Relaxed structures from a DFT study of Si on Hf's site in HfZrO4 (P21)

They can include metastable forms and reference structures, such as a clean host or a free molecule. Learned potentials proposed many of the starting structures, and made any amorphous part.

A periodic cell (Hf31O128SiZr32, charge -2), relaxed in r2SCAN:
192
Lattice="10.1016 -10.1551 -0.0009 -10.1016 -10.1551 0.0009 -10.097 0 -10.5312" pbc="T T T"
Hf -13.956 -15.247 -10.369
Hf -8.929 -15.212 -10.361
Hf -3.878 -10.171 -10.355
Hf -13.974 -10.138 -10.363
Hf -8.924 -10.14 -10.369
Hf -13.963 -5.055 -10.367
Hf -8.923 -5.07 -10.374
Si -18.528 -10.156 -10.234
O -7.878 -17.023 -9.832
O -2.873 -11.974 -9.836
O -12.933 -11.932 -9.83
O -7.906 -11.944 -9.841
O -12.946 -6.865 -9.836
O -7.892 -6.867 -9.837
O -2.838 -6.882 -9.83
O -7.819 -1.674 -9.802
O -10.28 -3.816 -9.354
O -5.247 -13.962 -9.341
O -10.291 -13.92 -9.332
O -15.314 -8.861 -9.306
O -10.288 -8.868 -9.346
O -5.266 -8.879 -9.34
O -5.224 -3.801 -9.349
O -5.22 -16.49 -9.127
O -10.235 -16.42 -9.132
O -0.272 -11.498 -9.067
O -15.302 -11.412 -9.124
O -10.279 -11.398 -9.142
O -5.261 -11.428 -9.125
O -0.467 -8.703 -9.067
O -10.276 -6.339 -9.132
O -5.222 -6.343 -9.125
O -7.917 -19.615 -8.625
O -12.982 -14.518 -8.614
O -7.932 -14.497 -8.612
O -2.894 -14.529 -8.605
O -2.987 -9.521 -8.562
O -12.978 -9.428 -8.619
O -7.942 -9.445 -8.612
O -7.928 -4.334 -8.633
Zr -8.972 -17.782 -8.097
Zr -13.957 -12.684 -8.07
Zr -8.918 -12.666 -8.071
Zr -3.865 -12.675 -8.071
Zr -13.961 -7.593 -8.061
Zr -8.909 -7.597 -8.073
Zr -3.844 -7.622 -8.076
Zr -8.946 -2.491 -8.093
Zr -1.162 -10.135 -7.758
Zr -11.276 -15.214 -7.732
Zr -6.245 -15.231 -7.732
Zr -16.301 -10.148 -7.713
Zr -11.279 -10.132 -7.747
Zr -6.226 -10.133 -7.735
Zr -11.276 -5.052 -7.745
Zr -6.232 -5.057 -7.749
O -7.22 -17.066 -7.188
O -12.25 -11.976 -7.198
O -7.211 -11.973 -7.187
O -2.197 -12.003 -7.153
O -12.245 -6.9 -7.202
O -7.202 -6.895 -7.201
O -2.168 -6.875 -7.177
O -7.214 -1.808 -7.176
O -4.875 -13.958 -6.674
O -9.917 -13.947 -6.666
O -14.95 -8.873 -6.658
O -9.92 -8.87 -6.71
O -4.876 -8.867 -6.665
O -9.918 -3.79 -6.683
O -4.872 -3.796 -6.682
O 0.241 -8.887 -6.601
O -9.912 -16.492 -6.468
O -4.853 -16.492 -6.466
O -14.943 -11.416 -6.463
O -9.892 -11.406 -6.499
O -4.867 -11.408 -6.46
O 0.192 -11.411 -6.459
O -9.898 -6.331 -6.474
O -4.855 -6.333 -6.466
O -7.258 -14.483 -5.965
O -2.193 -14.502 -5.965
O -12.3 -9.408 -5.98
O -7.251 -9.391 -5.97
O -2.201 -9.385 -5.967
O 2.873 -9.42 -5.957
O -7.256 -4.33 -5.977
O -2.206 -4.315 -5.968
Hf -6.232 -17.76 -5.445
Hf -11.272 -12.669 -5.444
Hf -6.227 -12.685 -5.436
Hf -1.178 -12.684 -5.446
Hf -11.273 -7.605 -5.446
Hf -6.221 -7.599 -5.44
Hf -1.166 -7.613 -5.44
Hf -6.23 -2.528 -5.448
Hf -8.932 -15.222 -5.089
Hf -3.877 -15.223 -5.098
Hf -13.971 -10.137 -5.083
Hf -8.922 -10.148 -5.12
Hf -3.872 -10.141 -5.106
Hf 1.174 -10.14 -5.095
Hf -8.93 -5.064 -5.102
Hf -3.876 -5.069 -5.102
O -2.852 -17.024 -4.577
O 2.201 -11.955 -4.565
O -7.894 -11.937 -4.565
O -2.845 -11.936 -4.558
O -7.897 -6.855 -4.581
O -2.843 -6.863 -4.568
O 2.197 -6.871 -4.567
O -2.857 -1.793 -4.572
O -10.257 -8.873 -4.158
O -5.247 -13.948 -4.072
O -0.193 -13.948 -4.073
O -5.244 -8.873 -4.072
O 4.844 -8.873 -4.069
O -5.262 -3.809 -4.08
O -0.206 -3.788 -4.061
O -0.204 -8.869 -4.047
O -5.23 -16.489 -3.862
O -0.2 -16.487 -3.872
O -10.304 -11.402 -3.95
O -5.224 -11.411 -3.86
O -0.181 -11.409 -3.865
O 4.862 -11.414 -3.87
O -5.231 -6.339 -3.864
O -0.184 -6.33 -3.862
O -2.892 -19.576 -3.358
O -2.887 -14.509 -3.355
O -7.954 -14.533 -3.342
O 2.151 -14.532 -3.342
O -7.951 -9.459 -3.306
O -2.893 -9.438 -3.349
O 2.152 -9.439 -3.342
O -2.904 -4.369 -3.345
Zr -3.86 -17.755 -2.794
Zr -3.86 -12.679 -2.803
Zr 1.178 -12.679 -2.806
Zr -8.95 -12.644 -2.791
Zr -8.948 -7.602 -2.808
Zr -3.867 -7.597 -2.804
Zr 1.178 -7.595 -2.8
Zr -3.885 -2.526 -2.798
Zr -6.243 -15.211 -2.475
Zr -1.187 -15.22 -2.45
Zr -11.265 -10.17 -2.478
Zr -6.227 -10.151 -2.465
Zr -1.183 -10.132 -2.474
Zr 3.867 -10.139 -2.473
Zr -6.244 -5.082 -2.468
Zr -1.19 -5.052 -2.457
O -2.214 -16.981 -1.899
O -7.185 -12.003 -1.931
O -2.149 -11.975 -1.932
O 2.878 -11.983 -1.927
O -7.197 -6.952 -1.918
O -2.156 -6.906 -1.927
O 2.884 -6.897 -1.924
O -2.257 -1.81 -1.889
O -10.147 -8.727 -1.613
O -4.861 -13.962 -1.415
O 0.18 -13.937 -1.402
O -9.989 -11.498 -1.376
O -4.828 -8.87 -1.411
O 0.182 -8.875 -1.406
O 5.221 -8.875 -1.412
O -4.881 -3.804 -1.413
O 0.199 -3.833 -1.395
O -4.875 -16.49 -1.194
O 0.207 -16.46 -1.196
O -4.823 -11.425 -1.202
O 0.198 -11.402 -1.209
O 5.205 -11.414 -1.195
O -4.848 -6.331 -1.198
O 0.192 -6.349 -1.202
O -2.205 -14.453 -0.698
O 2.85 -14.494 -0.711
O -2.192 -9.412 -0.7
O 2.84 -9.402 -0.71
O 7.868 -9.42 -0.679
O -2.197 -4.327 -0.702
O 2.855 -4.316 -0.699
O -7.056 -9.524 -0.582
Hf -1.14 -17.837 -0.169
Hf -6.202 -12.686 -0.19
Hf -1.169 -12.669 -0.175
Hf 3.869 -12.694 -0.171
Hf -6.204 -7.601 -0.153
Hf -1.176 -7.605 -0.173
Hf 3.881 -7.609 -0.173
Hf -1.132 -2.475 -0.18

A periodic cell (Hf31O128SiZr32, charge -1, atomic moments summing to 0.6 μB), relaxed in r2SCAN:
192
Lattice="10.1016 -10.1551 -0.0009 -10.1016 -10.1551 0.0009 -10.097 0 -10.5312" pbc="T T T"
Hf -13.948 -15.255 -10.365
Hf -8.929 -15.206 -10.359
Hf -3.869 -10.162 -10.353
Hf -13.98 -10.141 -10.359
Hf -8.922 -10.138 -10.364
Hf -13.958 -5.057 -10.37
Hf -8.92 -5.064 -10.366
Si -18.474 -10.269 -10.169
O -7.898 -17.034 -9.828
O -2.839 -11.955 -9.831
O -12.938 -11.931 -9.83
O -7.898 -11.943 -9.837
O -12.95 -6.869 -9.832
O -7.892 -6.862 -9.832
O -2.839 -6.883 -9.825
O -7.831 -1.693 -9.849
O -5.239 -13.961 -9.341
O -10.289 -13.92 -9.328
O -15.353 -8.877 -9.312
O -10.295 -8.866 -9.342
O -5.259 -8.88 -9.337
O -10.28 -3.799 -9.337
O -5.215 -3.808 -9.346
O -5.232 -16.497 -9.135
O -10.248 -16.422 -9.127
O -0.189 -11.455 -9.083
O -15.313 -11.421 -9.126
O -10.277 -11.397 -9.135
O -5.242 -11.427 -9.126
O -0.39 -8.738 -9.134
O -10.276 -6.332 -9.13
O -5.221 -6.344 -9.121
O -7.962 -19.678 -8.672
O -12.98 -14.517 -8.61
O -7.934 -14.502 -8.608
O -2.895 -14.533 -8.605
O -2.958 -9.497 -8.57
O -12.994 -9.433 -8.615
O -7.941 -9.441 -8.61
O -7.92 -4.324 -8.629
Zr -8.982 -17.764 -8.092
Zr -13.951 -12.687 -8.066
Zr -8.915 -12.665 -8.068
Zr -3.855 -12.676 -8.07
Zr -13.965 -7.594 -8.063
Zr -8.911 -7.597 -8.069
Zr -3.848 -7.618 -8.068
Zr -8.951 -2.513 -8.047
Zr -1.151 -10.127 -7.768
Zr -11.277 -15.206 -7.725
Zr -6.242 -15.23 -7.734
Zr -16.288 -10.156 -7.695
Zr -11.281 -10.131 -7.741
Zr -6.225 -10.136 -7.736
Zr -11.283 -5.057 -7.741
Zr -6.227 -5.06 -7.742
O -7.214 -17.086 -7.201
O -12.25 -11.977 -7.192
O -7.207 -11.975 -7.186
O -2.168 -12 -7.173
O -12.252 -6.901 -7.197
O -7.206 -6.892 -7.195
O -2.162 -6.88 -7.178
O -7.206 -1.82 -7.193
O -4.872 -13.958 -6.677
O -9.913 -13.945 -6.66
O -14.949 -8.876 -6.656
O -9.921 -8.869 -6.696
O -4.875 -8.87 -6.666
O -9.919 -3.794 -6.672
O -4.869 -3.796 -6.678
O 0.23 -8.884 -6.618
O -9.906 -16.489 -6.469
O -4.856 -16.494 -6.469
O -14.948 -11.41 -6.463
O -9.897 -11.404 -6.484
O -4.857 -11.411 -6.462
O 0.196 -11.413 -6.453
O -9.902 -6.33 -6.468
O -4.854 -6.333 -6.459
O -7.253 -14.491 -5.965
O -2.195 -14.495 -5.964
O -12.298 -9.408 -5.975
O -7.252 -9.393 -5.97
O -2.197 -9.388 -5.968
O 2.861 -9.421 -5.985
O -7.256 -4.326 -5.973
O -2.201 -4.317 -5.96
Hf -6.231 -17.76 -5.445
Hf -11.266 -12.671 -5.432
Hf -6.224 -12.688 -5.439
Hf -1.18 -12.682 -5.44
Hf -11.272 -7.606 -5.438
Hf -6.222 -7.601 -5.436
Hf -1.171 -7.609 -5.436
Hf -6.224 -2.534 -5.438
Hf -8.929 -15.219 -5.083
Hf -3.878 -15.225 -5.099
Hf -13.961 -10.14 -5.073
Hf -8.924 -10.144 -5.109
Hf -3.871 -10.137 -5.109
Hf 1.171 -10.138 -5.091
Hf -8.925 -5.07 -5.092
Hf -3.873 -5.071 -5.094
O -2.852 -17.025 -4.576
O -7.889 -11.934 -4.562
O -2.844 -11.934 -4.564
O 2.207 -11.948 -4.568
O -7.895 -6.856 -4.574
O -2.849 -6.871 -4.559
O 2.198 -6.872 -4.569
O -2.852 -1.795 -4.568
O -5.244 -13.95 -4.073
O -0.19 -13.946 -4.069
O -10.27 -8.87 -4.123
O -5.246 -8.876 -4.072
O 4.848 -8.877 -4.072
O -5.252 -3.806 -4.073
O -0.198 -3.784 -4.052
O -0.204 -8.868 -4.049
O -5.229 -16.493 -3.863
O -0.195 -16.485 -3.866
O -10.294 -11.401 -3.909
O -5.223 -11.412 -3.865
O -0.178 -11.407 -3.862
O 4.873 -11.418 -3.862
O -5.229 -6.342 -3.853
O -0.183 -6.329 -3.86
O -2.887 -14.509 -3.354
O -2.882 -19.586 -3.345
O -7.949 -14.531 -3.339
O 2.157 -14.526 -3.338
O -7.949 -9.452 -3.319
O -2.901 -9.442 -3.34
O 2.16 -9.437 -3.349
O -2.897 -4.367 -3.34
Zr -3.855 -17.758 -2.792
Zr -3.853 -12.679 -2.809
Zr 1.184 -12.674 -2.802
Zr -8.938 -12.641 -2.78
Zr -8.945 -7.597 -2.793
Zr -3.873 -7.607 -2.793
Zr 1.18 -7.594 -2.799
Zr -3.861 -2.522 -2.789
Zr -6.241 -15.218 -2.478
Zr -1.184 -15.213 -2.453
Zr -6.243 -10.169 -2.485
Zr -11.244 -10.145 -2.451
Zr -1.183 -10.132 -2.471
Zr 3.872 -10.14 -2.47
Zr -6.239 -5.077 -2.463
Zr -1.185 -5.046 -2.451
O -2.196 -17 -1.906
O -7.162 -12.024 -1.942
O -2.147 -11.976 -1.93
O 2.889 -11.981 -1.924
O -7.202 -6.946 -1.91
O -2.162 -6.898 -1.922
O 2.888 -6.899 -1.923
O -2.181 -1.823 -1.905
O -10.074 -8.749 -1.54
O -4.855 -13.963 -1.415
O 0.184 -13.932 -1.4
O -4.902 -8.883 -1.401
O 0.177 -8.869 -1.403
O 5.225 -8.876 -1.41
O -4.872 -3.805 -1.411
O 0.2 -3.808 -1.389
O -9.901 -11.436 -1.297
O -4.868 -16.493 -1.195
O 0.204 -16.452 -1.195
O -4.822 -11.424 -1.205
O 0.198 -11.398 -1.204
O 5.234 -11.418 -1.196
O -4.853 -6.339 -1.191
O 0.194 -6.337 -1.199
O -2.199 -14.46 -0.696
O 2.855 -14.494 -0.702
O -2.213 -9.399 -0.705
O 2.842 -9.402 -0.709
O 7.88 -9.412 -0.686
O -2.189 -4.321 -0.695
O 2.861 -4.323 -0.697
O -7.215 -9.535 -0.612
Hf -1.139 -17.814 -0.166
Hf -6.164 -12.713 -0.202
Hf -1.167 -12.669 -0.171
Hf 3.878 -12.691 -0.169
Hf -1.175 -7.6 -0.173
Hf 3.882 -7.609 -0.172
Hf -1.107 -2.46 -0.173
Hf -6.219 -7.595 -0.15

A periodic cell (Hf31O128SiZr32, charge +1, atomic moments summing to 0.9 μB), relaxed in r2SCAN:
192
Lattice="10.1016 -10.1551 -0.0009 -10.1016 -10.1551 0.0009 -10.097 0 -10.5312" pbc="T T T"
Hf -13.963 -15.244 -10.371
Hf -8.925 -15.217 -10.364
Hf -13.993 -10.156 -10.356
Hf -8.926 -10.143 -10.358
Hf -3.883 -10.133 -10.366
Hf -13.949 -5.054 -10.371
Hf -8.934 -5.051 -10.35
Si -19.069 -10.429 -10.071
O -7.879 -16.979 -9.806
O -12.938 -11.912 -9.817
O -7.893 -11.94 -9.825
O -2.789 -11.887 -9.782
O -12.95 -6.855 -9.826
O -7.912 -6.854 -9.841
O -2.841 -6.858 -9.833
O -7.946 -1.754 -9.844
O -10.11 -19.183 -9.562
O -10.312 -8.877 -9.365
O -10.307 -13.983 -9.328
O -5.234 -13.954 -9.34
O -15.399 -8.888 -9.341
O -5.242 -8.876 -9.342
O -10.296 -3.771 -9.304
O -5.237 -3.808 -9.337
O -10.294 -16.579 -9.119
O -5.235 -16.497 -9.144
O -15.336 -11.434 -9.122
O -10.273 -11.426 -9.11
O -5.22 -11.419 -9.116
O -10.29 -6.326 -9.133
O -5.237 -6.34 -9.127
O -0.038 -11.381 -9.047
O -7.969 -19.783 -8.723
O -12.987 -14.523 -8.608
O -7.941 -14.498 -8.608
O -2.893 -14.51 -8.613
O -13.019 -9.433 -8.615
O -7.935 -9.43 -8.615
O -2.839 -9.383 -8.634
O -7.924 -4.355 -8.615
Zr -8.915 -17.818 -8.13
Zr -13.953 -12.701 -8.064
Zr -8.915 -12.684 -8.055
Zr -3.875 -12.69 -8.059
Zr -13.963 -7.599 -8.064
Zr -8.922 -7.598 -8.07
Zr -3.862 -7.587 -8.085
Zr -8.879 -2.576 -7.978
Zr -11.277 -15.242 -7.735
Zr -6.252 -15.233 -7.747
Zr -16.29 -10.17 -7.716
Zr -1.214 -10.174 -7.731
Zr -11.301 -10.145 -7.741
Zr -6.235 -10.138 -7.735
Zr -11.293 -5.062 -7.732
Zr -6.217 -5.069 -7.728
O -7.217 -17.102 -7.227
O -12.261 -11.988 -7.177
O -7.218 -11.969 -7.175
O -2.147 -11.979 -7.183
O -12.273 -6.89 -7.194
O -7.21 -6.898 -7.193
O -2.173 -6.891 -7.167
O -7.179 -1.837 -7.181
O 0.155 -8.903 -6.751
O -9.921 -13.967 -6.668
O -4.882 -13.97 -6.685
O -14.97 -8.879 -6.671
O -9.932 -8.888 -6.728
O -4.863 -8.883 -6.688
O -9.928 -3.822 -6.65
O -4.863 -3.801 -6.659
O -9.898 -16.517 -6.476
O -4.877 -16.498 -6.47
O -14.951 -11.41 -6.456
O -4.85 -11.428 -6.459
O -9.908 -6.346 -6.468
O -4.86 -6.335 -6.457
O -9.914 -11.42 -6.429
O 0.197 -11.445 -6.422
O -7.259 -14.496 -5.977
O -2.216 -14.477 -5.972
O -12.316 -9.399 -5.988
O -2.201 -9.413 -5.965
O 2.806 -9.4 -6.043
O -7.268 -4.306 -5.973
O -2.198 -4.336 -5.964
O -7.253 -9.396 -5.949
Hf -6.234 -17.768 -5.449
Hf -11.276 -12.699 -5.427
Hf -6.218 -12.71 -5.449
Hf -1.178 -12.699 -5.408
Hf -11.273 -7.615 -5.445
Hf -6.222 -7.609 -5.44
Hf -1.182 -7.607 -5.446
Hf -6.204 -2.541 -5.412
Hf -8.942 -15.235 -5.109
Hf -3.88 -15.239 -5.098
Hf -8.921 -10.159 -5.104
Hf 1.168 -10.158 -5.098
Hf -13.969 -10.135 -5.086
Hf -3.873 -10.148 -5.107
Hf -8.931 -5.077 -5.091
Hf -3.868 -5.084 -5.085
O -2.853 -17.023 -4.574
O -2.84 -11.935 -4.554
O 2.226 -11.924 -4.555
O 2.201 -6.862 -4.579
O -7.883 -6.85 -4.569
O -7.851 -11.923 -4.542
O -2.857 -6.889 -4.549
O -2.812 -1.762 -4.532
O -10.255 -8.886 -4.169
O -5.243 -13.958 -4.074
O -0.183 -13.946 -4.056
O -5.247 -8.891 -4.086
O -0.195 -8.876 -4.101
O 4.836 -8.886 -4.09
O -5.231 -3.807 -4.057
O -0.189 -3.794 -4.061
O -5.234 -16.496 -3.859
O -0.198 -16.488 -3.865
O -5.212 -11.426 -3.856
O -0.192 -6.328 -3.866
O -10.227 -11.417 -3.793
O -0.175 -11.411 -3.838
O 4.899 -11.425 -3.845
O -5.222 -6.353 -3.838
O -2.88 -19.558 -3.361
O -7.946 -14.503 -3.355
O -2.886 -14.504 -3.357
O 2.161 -9.424 -3.369
O 2.165 -14.517 -3.341
O -2.918 -9.441 -3.334
O -2.877 -4.349 -3.348
O -7.943 -9.445 -3.248
Zr -3.864 -17.748 -2.792
Zr -8.875 -12.686 -2.793
Zr -3.848 -12.703 -2.782
Zr 1.187 -12.674 -2.789
Zr -8.93 -7.579 -2.803
Zr -3.875 -7.624 -2.78
Zr 1.177 -7.59 -2.814
Zr -3.834 -2.524 -2.776
Zr -6.237 -15.22 -2.469
Zr -6.229 -10.223 -2.538
Zr -11.284 -10.121 -2.479
Zr -1.194 -10.133 -2.472
Zr 3.861 -10.141 -2.482
Zr -6.236 -5.072 -2.466
Zr -1.173 -5.022 -2.455
Zr -1.183 -15.209 -2.449
O -2.21 -16.977 -1.899
O -7.191 -11.996 -1.911
O -2.164 -11.952 -1.907
O 2.898 -11.975 -1.916
O -7.218 -6.918 -1.878
O -2.182 -6.854 -1.922
O 2.872 -6.891 -1.931
O -2.089 -1.833 -1.893
O -10.157 -8.687 -1.65
O -4.889 -13.956 -1.408
O 0.18 -13.922 -1.393
O -5.077 -8.898 -1.394
O 5.201 -8.876 -1.425
O 0.145 -8.849 -1.429
O -4.868 -3.808 -1.409
O 0.188 -3.703 -1.382
O -4.887 -16.491 -1.195
O 0.191 -16.444 -1.184
O -4.87 -11.421 -1.186
O 0.183 -11.388 -1.189
O 5.269 -11.423 -1.189
O -4.852 -6.347 -1.181
O 0.184 -6.288 -1.207
O -9.855 -11.162 -0.928
O 2.847 -14.482 -0.7
O -2.225 -14.429 -0.71
O 2.825 -9.399 -0.719
O 7.835 -9.383 -0.729
O -2.284 -9.343 -0.735
O -2.189 -4.289 -0.693
O 2.828 -4.316 -0.705
O -7.736 -9.51 -0.434
Hf -1.15 -17.817 -0.203
Hf -6.244 -12.697 -0.152
Hf -1.171 -12.676 -0.16
Hf 3.876 -12.686 -0.167
Hf -1.185 -7.585 -0.185
Hf 3.854 -7.608 -0.177
Hf -6.22 -7.542 -0.132
Hf -1.135 -2.466 -0.134

A periodic cell (Hf31O128SiZr32, charge +3, atomic moments summing to 0.8 μB), relaxed in r2SCAN:
192
Lattice="10.1016 -10.1551 -0.0009 -10.1016 -10.1551 0.0009 -10.097 0 -10.5312" pbc="T T T"
Hf -13.977 -15.249 -10.364
Hf -8.931 -15.21 -10.36
Hf -14.01 -10.161 -10.371
Si -19.751 -10.058 -10.444
Hf -3.905 -10.133 -10.364
Hf -13.961 -5.043 -10.354
Hf -8.918 -4.985 -10.36
Hf -8.942 -10.136 -10.349
O -18.078 -9.77 -10.149
O -7.909 -17.022 -9.801
O -12.978 -11.942 -9.849
O -7.908 -11.937 -9.825
O -2.834 -11.92 -9.816
O -12.955 -6.859 -9.817
O -2.873 -6.867 -9.822
O -7.91 -6.842 -9.828
O -7.996 -2.59 -9.833
O -0.247 -8.899 -9.389
O -10.304 -13.95 -9.324
O -5.25 -13.941 -9.331
O -15.406 -8.881 -9.328
O -10.331 -8.855 -9.329
O -5.268 -8.872 -9.337
O -5.238 -3.836 -9.321
O -10.373 -3.745 -9.255
O -15.403 -11.453 -9.188
O -0.04 -11.26 -9.216
O -10.307 -16.498 -9.131
O -5.231 -16.476 -9.132
O -10.298 -11.407 -9.113
O -5.239 -11.409 -9.13
O -10.281 -6.293 -9.141
O -5.234 -6.35 -9.114
O -7.942 -19.666 -8.685
O -12.994 -14.514 -8.611
O -7.959 -14.512 -8.607
O -2.912 -14.517 -8.603
O -13.04 -9.472 -8.602
O -7.964 -9.426 -8.597
O -2.915 -9.437 -8.605
O -7.969 -4.387 -8.556
Zr -8.944 -17.701 -8.057
Zr -13.954 -12.696 -8.078
Zr -8.93 -12.669 -8.06
Zr -3.879 -12.673 -8.064
Zr -13.946 -7.601 -8.055
Zr -8.931 -7.576 -8.073
Zr -3.885 -7.611 -8.052
Zr -8.965 -2.51 -7.983
Zr -11.296 -15.199 -7.721
Zr -6.249 -15.198 -7.731
Zr -16.24 -10.18 -7.699
Zr -11.293 -10.129 -7.717
Zr -6.256 -10.138 -7.736
Zr -1.232 -10.127 -7.701
Zr -11.293 -5.052 -7.725
Zr -6.184 -5.086 -7.702
O -7.23 -17.046 -7.202
O -12.259 -11.992 -7.189
O -7.22 -11.976 -7.174
O -2.129 -11.98 -7.213
O -12.257 -6.911 -7.184
O -7.222 -6.897 -7.161
O -2.172 -6.893 -7.18
O -7.217 -1.824 -7.21
O -4.875 -13.955 -6.676
O -9.927 -13.942 -6.657
O -14.954 -8.88 -6.652
O -4.889 -8.88 -6.672
O 0.165 -8.86 -6.711
O -4.856 -3.802 -6.66
O -9.92 -8.866 -6.648
O -9.913 -3.793 -6.639
O -9.905 -16.478 -6.479
O -4.871 -16.496 -6.483
O -14.957 -11.42 -6.486
O -4.849 -11.419 -6.479
O 0.169 -11.392 -6.465
O -9.91 -6.325 -6.461
O -9.909 -11.4 -6.422
O -4.863 -6.339 -6.445
O 2.799 -9.389 -6.092
O -7.261 -14.476 -5.971
O -2.206 -14.474 -5.967
O -12.3 -9.41 -5.951
O -2.207 -9.391 -5.963
O -7.251 -4.337 -5.96
O -2.202 -4.338 -5.951
O -7.261 -9.413 -5.921
Hf -6.236 -17.759 -5.451
Hf -6.217 -12.704 -5.457
Hf -11.283 -12.687 -5.425
Hf -1.172 -12.69 -5.42
Hf -11.267 -7.605 -5.426
Hf -6.236 -7.615 -5.424
Hf -1.181 -7.584 -5.434
Hf -6.235 -2.552 -5.43
Hf -8.936 -15.213 -5.096
Hf -3.875 -15.241 -5.111
Hf -13.982 -10.148 -5.089
Hf -8.94 -10.137 -5.067
Hf -3.876 -10.146 -5.125
Hf 1.164 -10.139 -5.099
Hf -8.93 -5.075 -5.079
Hf -3.871 -5.083 -5.068
O -2.853 -17.034 -4.569
O -2.84 -11.939 -4.579
O 2.193 -11.941 -4.585
O 2.198 -6.85 -4.573
O -2.844 -1.776 -4.554
O -7.838 -11.892 -4.495
O -7.899 -6.88 -4.51
O -2.87 -6.897 -4.536
O -5.236 -13.969 -4.079
O -0.195 -13.949 -4.054
O -5.247 -8.905 -4.086
O -0.215 -8.87 -4.082
O 4.825 -8.887 -4.083
O -5.253 -3.813 -4.061
O -0.189 -3.782 -4.053
O -10.298 -8.87 -4.014
O -5.232 -16.514 -3.892
O -0.182 -16.489 -3.858
O -5.205 -11.456 -3.905
O -0.183 -11.404 -3.863
O 4.86 -11.426 -3.875
O -0.19 -6.324 -3.875
O -10.255 -11.414 -3.806
O -5.238 -6.369 -3.828
O -7.937 -14.472 -3.351
O -2.888 -14.534 -3.352
O 2.152 -9.439 -3.381
O -2.927 -19.599 -3.34
O 2.157 -14.52 -3.331
O -2.943 -9.47 -3.323
O -2.89 -4.359 -3.34
O -7.947 -9.44 -3.206
Zr -3.893 -17.758 -2.807
Zr -8.895 -12.674 -2.792
Zr -3.815 -12.708 -2.818
Zr 1.178 -12.667 -2.794
Zr -8.917 -7.587 -2.771
Zr -3.874 -7.636 -2.775
Zr 1.173 -7.6 -2.803
Zr -3.881 -2.528 -2.797
Zr -6.197 -10.258 -2.613
Zr -6.234 -15.261 -2.506
Zr -1.174 -15.207 -2.473
Zr -11.346 -10.14 -2.489
Zr -1.194 -10.137 -2.468
Zr 3.855 -10.14 -2.47
Zr -6.243 -5.071 -2.462
Zr -1.175 -5.046 -2.471
O 2.905 -6.955 -1.965
O -2.162 -17.068 -1.934
O -2.136 -11.992 -1.929
O 2.887 -11.981 -1.924
O -2.168 -6.877 -1.929
O -2.141 -1.836 -1.933
O -7.263 -11.91 -1.783
O -7.229 -6.939 -1.837
O -4.861 -13.965 -1.415
O 0.185 -13.943 -1.391
O -5.193 -8.914 -1.367
O 0.139 -8.856 -1.404
O 5.221 -8.885 -1.407
O -4.876 -3.809 -1.404
O 0.191 -3.731 -1.379
O -4.822 -11.428 -1.27
O -9.901 -8.92 -1.274
O -4.852 -16.505 -1.212
O 0.184 -16.489 -1.203
O 0.18 -11.394 -1.19
O 5.246 -11.421 -1.201
O -4.832 -6.346 -1.179
O 0.205 -6.284 -1.202
O -9.965 -11.28 -1.054
O -2.204 -14.498 -0.7
O 2.854 -14.504 -0.687
O 2.821 -9.404 -0.709
O 7.9 -9.407 -0.696
O -2.311 -9.341 -0.739
O 2.924 -4.482 -0.743
O -2.194 -4.319 -0.699
Hf -1.228 -17.694 -0.186
Hf -6.145 -12.785 -0.224
Hf -1.175 -12.686 -0.162
Hf 3.864 -12.682 -0.169
Hf -1.174 -7.567 -0.177
Hf 3.847 -7.6 -0.175
Hf -6.176 -7.478 -0.089
Hf -1.212 -2.549 -0.149
